Relaxed point defects in Li2Mg3Ge2Se8 (P-4)

Each is one defect in a periodic cell, named by the atoms that it adds and removes. Nearby atoms may have rearranged, and its site needn't be the most stable one. Unless it was free, the lattice is the bulk crystal's, which may come from another functional.

Mg in place of one Ge atom (Ge7Li8Mg13Se32, charge -2), relaxed in r2SCAN:
60
Lattice="11.4129 0 0 0 11.4129 0 0 0 11.5641" pbc="T T T"
Se 1.514 1.336 1.484
Se 7.207 1.318 1.523
Se 4.211 4.384 1.528
Se 9.904 4.366 1.484
Se 7.214 7.044 1.467
Se 1.53 7.066 1.518
Se 4.203 10.072 1.478
Se 9.89 10.05 1.526
Ge 2.846 5.71 2.946
Ge 8.563 5.706 2.904
Mg 5.71 8.557 2.95
Ge 2.844 11.407 2.909
Ge 8.556 11.401 2.948
Mg 5.706 2.847 2.956
Mg 0 2.853 2.981
Mg 0.003 8.556 2.962
Se 4.072 1.416 4.363
Se 9.778 1.394 4.414
Se 1.618 4.32 4.417
Se 7.322 4.298 4.359
Se 4.093 7.125 4.406
Se 9.747 7.161 4.361
Se 1.647 9.968 4.364
Se 7.308 9.995 4.413
Mg 5.674 0.014 5.808
Mg 5.726 5.7 5.808
Mg 11.333 5.727 5.824
Mg 0.069 11.409 5.831
Se 1.518 1.545 7.069
Se 9.899 4.151 7.051
Se 7.12 1.621 7.176
Se 4.287 4.074 7.163
Se 7.134 7.347 7.174
Se 1.424 7.352 7.166
Se 4.275 9.77 7.172
Se 9.985 9.758 7.155
Mg 8.61 5.662 8.543
Mg 2.798 0.034 8.558
Ge 5.703 2.853 8.635
Mg 11.411 2.851 8.643
Ge 5.704 8.558 8.623
Ge 11.408 8.557 8.633
Mg 8.606 0.025 8.664
Mg 2.802 5.672 8.661
Se 4.373 7.228 10.048
Se 4.37 1.515 10.068
Se 7.038 4.196 10.062
Se 10.066 7.226 10.068
Se 1.332 9.888 10.073
Se 7.031 9.889 10.051
Se 9.983 1.416 10.167
Se 1.423 4.289 10.167
Li 5.717 0.007 11.542
Li 8.553 2.789 11.54
Li 2.848 2.925 11.545
Li 0.057 5.716 11.545
Li 5.685 5.704 11.54
Li 2.853 8.552 11.543
Li 8.557 8.578 11.544
Li 11.346 0.001 11.553

Mg in place of one Ge atom (Ge7Li8Mg13Se32, charge -1, atomic moments summing to 0.6 μB), relaxed in r2SCAN:
60
Lattice="11.4129 0 0 0 11.4129 0 0 0 11.5641" pbc="T T T"
Li 0.043 5.742 0.002
Se 1.515 1.324 1.473
Se 7.206 1.329 1.533
Se 4.206 4.365 1.534
Se 9.903 4.373 1.483
Se 7.202 7.041 1.468
Se 1.538 7.06 1.522
Se 4.217 10.075 1.478
Se 9.881 10.053 1.528
Mg 0 2.844 2.95
Ge 2.854 5.705 2.946
Ge 8.559 5.713 2.896
Mg 0.006 8.562 2.95
Ge 2.854 11.405 2.9
Ge 8.552 11.404 2.946
Mg 5.712 2.839 2.984
Mg 5.708 8.557 2.96
Se 9.729 7.184 4.346
Se 1.675 9.947 4.35
Se 4.053 1.419 4.38
Se 9.794 1.395 4.405
Se 1.608 4.306 4.403
Se 7.358 4.295 4.39
Se 4.082 7.121 4.414
Se 7.315 10 4.417
Mg 11.347 5.765 5.735
Mg 5.687 0.024 5.794
Mg 5.715 5.693 5.795
Mg 0.071 11.373 5.754
Se 1.491 1.483 7.109
Se 9.953 4.225 7.131
Se 9.996 9.767 7.142
Se 7.136 1.647 7.176
Se 4.277 4.057 7.162
Se 1.409 7.345 7.155
Se 7.119 7.352 7.159
Se 4.287 9.767 7.157
Mg 8.594 0.004 8.645
Ge 5.702 2.855 8.644
Mg 2.821 5.696 8.634
Mg 8.543 5.723 8.595
Ge 5.702 8.559 8.625
Ge 11.41 8.567 8.63
Mg 2.853 11.404 8.588
Mg 0.003 2.789 8.694
Se 4.376 7.225 10.046
Se 7.025 9.894 10.046
Se 4.366 1.523 10.076
Se 7.031 4.195 10.073
Se 1.39 4.329 10.136
Se 10.069 7.24 10.066
Se 1.34 9.883 10.073
Se 9.972 1.382 10.17
Li 5.722 0.014 11.548
Li 8.556 2.793 11.548
Li 2.823 2.921 11.541
Li 5.675 5.699 11.549
Li 8.548 8.582 11.548
Li 2.862 8.55 11.551
Li 11.35 11.388 11.561

Ge in place of one Se atom (Ge9Li8Mg12Se31, charge -2), loosely relaxed in r2SCAN:
60
Lattice="11.4129 0 0 0 11.4129 0 0 0 11.5641" pbc="T T T"
Li 0.008 0.014 0.031
Li 2.922 2.898 0.005
Li 0.047 5.657 0.032
Li 8.722 2.933 0.145
Se 7.364 6.967 1.429
Se 4.252 10.056 1.391
Se 1.567 1.304 1.471
Se 7.288 1.347 1.499
Se 4.263 4.447 1.501
Se 1.557 7.038 1.48
Se 9.933 10.077 1.521
Se 10.129 4.307 1.724
Mg 5.877 8.591 2.791
Mg 5.708 2.879 2.923
Mg 0.038 8.489 2.944
Ge 2.896 11.335 2.865
Ge 8.599 0.013 2.952
Ge 8.629 5.664 2.967
Ge 2.902 5.757 3.036
Mg 0.292 2.725 3.21
Se 4.225 7.376 4.238
Se 4.09 1.354 4.331
Se 9.812 1.401 4.435
Se 7.327 4.298 4.415
Se 9.724 7.185 4.421
Se 1.634 9.97 4.371
Se 7.354 10.005 4.374
Ge 1.699 4.439 4.666
Mg 5.524 5.736 5.633
Mg 5.727 0.003 5.813
Mg 11.356 11.312 5.817
Mg 11.293 5.792 5.911
Se 3.585 4.186 6.296
Se 1.353 1.528 7.207
Se 7.075 1.609 7.196
Se 9.92 4.051 7.227
Se 7.045 7.179 7.195
Se 1.315 7.47 7.157
Se 4.264 9.768 7.182
Se 9.889 9.794 7.276
Mg 2.77 5.635 8.277
Ge 11.378 2.821 8.644
Ge 5.563 3.12 8.552
Ge 5.654 8.483 8.611
Mg 2.901 0.028 8.701
Mg 8.429 0.063 8.661
Ge 11.383 8.615 8.71
Mg 8.509 5.646 8.753
Se 4.288 7.059 9.924
Se 1.371 4.195 9.969
Se 4.37 1.54 10.087
Se 10.071 1.502 10.117
Se 10.095 7.208 10.12
Se 6.975 9.804 10.095
Se 1.345 9.925 10.137
Se 7.168 4.125 10.232
Li 5.709 0.079 11.515
Li 5.764 5.684 11.502
Li 2.882 8.478 11.507
Li 8.615 8.578 11.562

Ge in place of one Se atom (Ge9Li8Mg12Se31, charge -1, atomic moments summing to 0.5 μB), loosely relaxed in r2SCAN:
60
Lattice="11.4129 0 0 0 11.4129 0 0 0 11.5641" pbc="T T T"
Li 0.052 0.03 0.04
Li 2.901 2.865 0
Li 0.032 5.654 0.021
Li 8.708 2.904 0.101
Se 4.324 4.402 1.442
Se 7.355 7.01 1.433
Se 4.183 10.129 1.393
Se 7.312 1.321 1.491
Se 1.574 6.99 1.478
Se 9.972 10.075 1.534
Se 1.504 1.415 1.571
Se 10.067 4.328 1.699
Mg 5.835 8.647 2.756
Mg 5.759 2.852 2.915
Ge 3.018 5.734 2.941
Mg 0.081 8.494 2.945
Ge 2.861 11.405 2.896
Ge 8.594 5.693 2.967
Ge 8.602 11.397 2.955
Mg 0.078 2.782 3.231
Se 4.212 7.368 4.206
Se 4.09 1.408 4.346
Se 7.315 4.321 4.425
Se 9.795 7.145 4.414
Se 1.648 9.994 4.386
Se 7.336 9.984 4.365
Se 9.75 1.382 4.497
Ge 1.871 4.411 4.661
Mg 5.543 5.785 5.653
Mg 5.72 0.002 5.809
Mg 11.366 11.314 5.833
Mg 11.262 5.738 5.96
Se 3.601 4.256 6.414
Se 1.389 1.535 7.188
Se 7.042 1.626 7.191
Se 9.926 3.992 7.213
Se 7.067 7.198 7.196
Se 1.32 7.437 7.157
Se 4.275 9.74 7.159
Se 9.875 9.781 7.244
Mg 2.762 5.691 8.405
Mg 8.427 0.068 8.636
Ge 11.403 2.792 8.646
Ge 5.516 3.082 8.558
Ge 5.676 8.498 8.616
Mg 8.491 5.614 8.721
Ge 11.346 8.6 8.681
Mg 2.901 11.398 8.672
Se 1.358 4.178 9.998
Se 4.325 7.096 9.972
Se 4.342 1.5 10.088
Se 10.087 1.474 10.1
Se 10.081 7.18 10.087
Se 6.994 9.823 10.09
Se 1.33 9.884 10.098
Se 7.142 4.093 10.193
Li 5.719 0.078 11.514
Li 5.814 5.695 11.483
Li 2.873 8.491 11.519
Li 8.64 8.59 11.549

Ge in place of one Li atom (Ge9Li7Mg12Se32, charge +3), relaxed in r2SCAN:
60
Lattice="11.4129 0 0 0 11.4129 0 0 0 11.5641" pbc="T T T"
Li 5.698 0.009 0
Li 5.7 5.707 0.006
Li 8.5 2.926 0.098
Li 2.909 8.498 0.08
Se 1.462 1.31 1.399
Se 9.955 10.106 1.405
Se 7.182 1.365 1.499
Se 4.194 4.334 1.527
Se 9.874 4.434 1.484
Se 1.546 6.978 1.465
Se 7.226 7.074 1.513
Se 4.23 10.049 1.493
Ge 2.867 5.68 2.949
Ge 8.509 0.14 2.97
Mg 5.697 2.889 3.025
Mg 11.333 2.989 2.973
Ge 8.533 5.729 2.953
Mg 0.073 8.412 2.964
Mg 5.715 8.522 3.011
Ge 2.901 11.271 2.968
Se 3.976 1.405 4.382
Se 9.801 1.472 4.398
Se 1.635 4.263 4.412
Se 7.375 4.291 4.437
Se 4.028 7.126 4.43
Se 9.767 7.149 4.412
Se 1.59 9.948 4.382
Se 7.432 10.002 4.373
Mg 5.711 0.003 5.765
Mg 11.408 0.001 5.779
Mg 5.705 5.713 5.785
Mg 11.402 5.702 5.798
Se 4.289 4.024 7.118
Se 7.135 7.374 7.135
Se 4.27 9.764 7.139
Se 1.463 1.586 7.185
Se 7.15 1.633 7.162
Se 10.001 3.975 7.186
Se 1.411 7.417 7.185
Se 9.952 9.817 7.182
Mg 2.889 5.701 8.544
Mg 3.008 0.069 8.59
Ge 0.137 2.9 8.596
Ge 5.729 2.873 8.611
Mg 8.53 5.697 8.556
Ge 5.69 8.538 8.609
Ge 11.282 8.507 8.59
Mg 8.425 11.341 8.609
Se 7.076 4.187 10.043
Se 4.339 7.218 10.033
Se 4.425 1.551 10.087
Se 1.36 4.229 10.067
Se 10.049 7.2 10.07
Se 6.975 9.873 10.09
Se 10.101 1.476 10.18
Se 1.326 9.944 10.158
Li 2.905 2.912 11.489
Li 8.499 8.526 11.49
Li 11.403 5.709 11.559
Ge 0.006 11.408 11.558

Ge in place of one Mg atom (Ge9Li8Mg11Se32, charge +2), loosely relaxed in r2SCAN:
60
Lattice="11.4129 0 0 0 11.4129 0 0 0 11.5641" pbc="T T T"
Li 5.697 0.011 0.03
Li 8.555 2.858 0.008
Li 2.844 8.574 0.002
Se 1.481 1.34 1.533
Se 4.188 4.368 1.511
Se 9.917 4.351 1.528
Se 1.51 7.043 1.511
Se 7.237 7.026 1.498
Se 9.941 10.065 1.536
Se 7.273 1.323 1.587
Se 4.147 10.08 1.588
Ge 2.858 5.709 2.942
Ge 8.551 5.683 2.94
Ge 2.863 0.087 2.959
Mg 0.061 2.923 3.002
Mg 5.696 2.871 2.996
Mg 5.725 8.528 2.985
Mg 11.352 8.465 2.987
Ge 8.543 11.307 2.959
Se 1.674 4.299 4.448
Se 7.366 4.254 4.422
Se 9.729 7.108 4.441
Se 4.047 7.151 4.414
Se 9.849 1.347 4.536
Se 4.039 1.458 4.462
Se 7.36 9.945 4.46
Se 1.548 10.045 4.526
Mg 5.706 0 5.786
Mg 5.707 5.706 5.786
Mg 11.409 5.708 5.779
Ge 0.002 11.408 5.794
Se 1.369 1.561 7.035
Se 10.038 9.845 7.023
Se 7.109 1.671 7.129
Se 4.256 4.042 7.134
Se 9.944 4.049 7.1
Se 1.466 7.358 7.107
Se 4.299 9.731 7.111
Se 7.153 7.359 7.151
Mg 8.481 0.057 8.575
Ge 5.687 2.862 8.62
Ge 11.305 2.858 8.598
Mg 2.88 5.71 8.573
Mg 8.533 5.694 8.58
Ge 0.098 8.553 8.595
Ge 5.714 8.551 8.618
Mg 2.934 11.348 8.568
Se 4.349 1.509 10.037
Se 10.057 1.486 10.037
Se 1.32 4.134 9.967
Se 10.085 7.284 9.971
Se 1.343 9.934 10.03
Se 7.047 9.908 10.041
Se 7.026 4.184 10.057
Se 4.37 7.234 10.055
Li 11.399 5.707 11.524
Li 11.406 0.005 11.561
Li 2.838 2.854 11.561
Li 5.695 5.709 11.563
Li 8.563 8.574 11.562

Li in place of one Mg atom (Ge16Li17Mg23Se64, charge -1), relaxed in r2SCAN:
120
Lattice="-11.4129 -11.4129 0 11.4129 -11.4129 0 0 -11.4129 11.5641" pbc="T T T"
Li -5.704 -17.116 0.007
Li -8.556 -14.271 0.004
Li -2.867 -14.275 0.004
Li 2.841 -14.28 0.006
Li -5.711 -11.426 0.007
Li 5.707 -11.413 0.008
Li -5.706 -5.718 0.008
Li -2.845 -2.855 0.007
Li 0.012 -22.816 0.052
Li -2.842 -19.968 0.057
Li 2.834 -19.99 0.055
Li -0.015 -17.138 0.051
Se 1.511 -21.495 1.533
Se -1.518 -18.453 1.53
Se 4.194 -18.438 1.511
Se -4.219 -15.763 1.514
Se 1.519 -15.778 1.52
Se 7.227 -15.789 1.495
Se -7.202 -12.775 1.506
Se -1.516 -12.752 1.5
Se 9.883 -12.755 1.516
Se 4.176 -12.745 1.488
Se -4.196 -10.079 1.508
Se 1.507 -10.073 1.505
Se 7.207 -10.096 1.52
Se -1.519 -7.049 1.497
Se 4.185 -7.044 1.501
Se 1.505 -4.372 1.506
Ge 2.845 -22.819 2.896
Ge -8.559 -17.116 2.931
Ge -2.841 -17.122 2.899
Ge 8.562 -17.118 2.933
Ge -2.848 -11.411 2.93
Ge 2.854 -11.409 2.933
Mg 0.003 -25.656 2.972
Ge -2.846 -22.818 2.972
Mg -5.691 -19.969 2.969
Li -0.002 -19.975 2.997
Mg 5.691 -19.967 2.967
Ge 2.849 -17.119 2.97
Mg -5.706 -14.263 2.981
Mg -0.005 -14.284 2.974
Mg 5.705 -14.263 2.952
Mg -0.001 -8.555 2.969
Se 1.655 -24.245 4.398
Se -1.684 -21.399 4.412
Se 4.083 -21.423 4.388
Se -4.074 -18.518 4.394
Se 1.69 -18.542 4.409
Se 7.355 -18.541 4.404
Se -7.357 -15.695 4.409
Se -1.653 -15.694 4.4
Se 4.093 -15.672 4.401
Se 9.778 -15.7 4.401
Se 7.323 -12.856 4.402
Se -4.048 -12.831 4.41
Se 1.643 -12.831 4.403
Se -1.634 -9.989 4.402
Se 4.065 -9.988 4.402
Se 1.642 -7.127 4.404
Mg -0.02 -22.804 5.717
Mg 0.016 -17.147 5.712
Mg -0.001 -28.534 5.787
Mg -5.712 -17.122 5.773
Mg 5.7 -17.116 5.774
Mg -5.704 -11.415 5.773
Mg -0.002 -11.418 5.786
Mg 5.706 -11.422 5.775
Se 1.394 -15.488 7.148
Se 1.419 -26.896 7.171
Se -1.403 -24.458 7.153
Se 4.291 -24.468 7.162
Se -4.296 -21.177 7.153
Se 1.404 -21.193 7.153
Se 7.124 -21.193 7.172
Se -1.41 -18.751 7.151
Se 4.288 -18.768 7.155
Se 9.993 -18.753 7.178
Se -7.13 -18.75 7.174
Se -4.296 -15.476 7.159
Se 7.122 -15.493 7.18
Se -1.426 -13.047 7.174
Se 4.281 -13.037 7.183
Se 1.412 -9.777 7.173
Ge -0.002 -25.673 8.635
Mg -2.846 -22.82 8.571
Mg 2.847 -22.821 8.584
Ge -5.708 -19.971 8.638
Ge -0.001 -19.968 8.623
Ge 5.707 -19.967 8.639
Mg -8.565 -17.121 8.614
Mg -2.845 -17.119 8.582
Mg 2.847 -17.118 8.571
Mg 8.563 -17.12 8.627
Ge -5.705 -14.263 8.64
Ge 0.004 -14.265 8.634
Ge 5.705 -14.263 8.637
Mg -2.847 -11.404 8.615
Mg 2.848 -11.405 8.627
Ge 0 -8.556 8.651
Se 1.337 -30.047 10.079
Se -1.319 -27.015 10.079
Se 4.378 -27.019 10.072
Se -4.363 -24.329 10.051
Se 1.345 -24.336 10.059
Se 7.045 -24.339 10.071
Se -7.039 -21.298 10.082
Se -1.331 -21.316 10.056
Se 4.371 -21.319 10.06
Se 10.083 -21.308 10.081
Se -4.363 -18.625 10.057
Se 1.34 -18.629 10.053
Se 7.046 -18.645 10.08
Se -1.336 -15.609 10.059
Se 4.368 -15.613 10.054
Se 1.326 -12.927 10.077
Li 0 -22.832 11.562
Li -2.858 -19.983 11.558
Li 2.851 -19.979 11.559
Li -0.001 -17.126 11.561
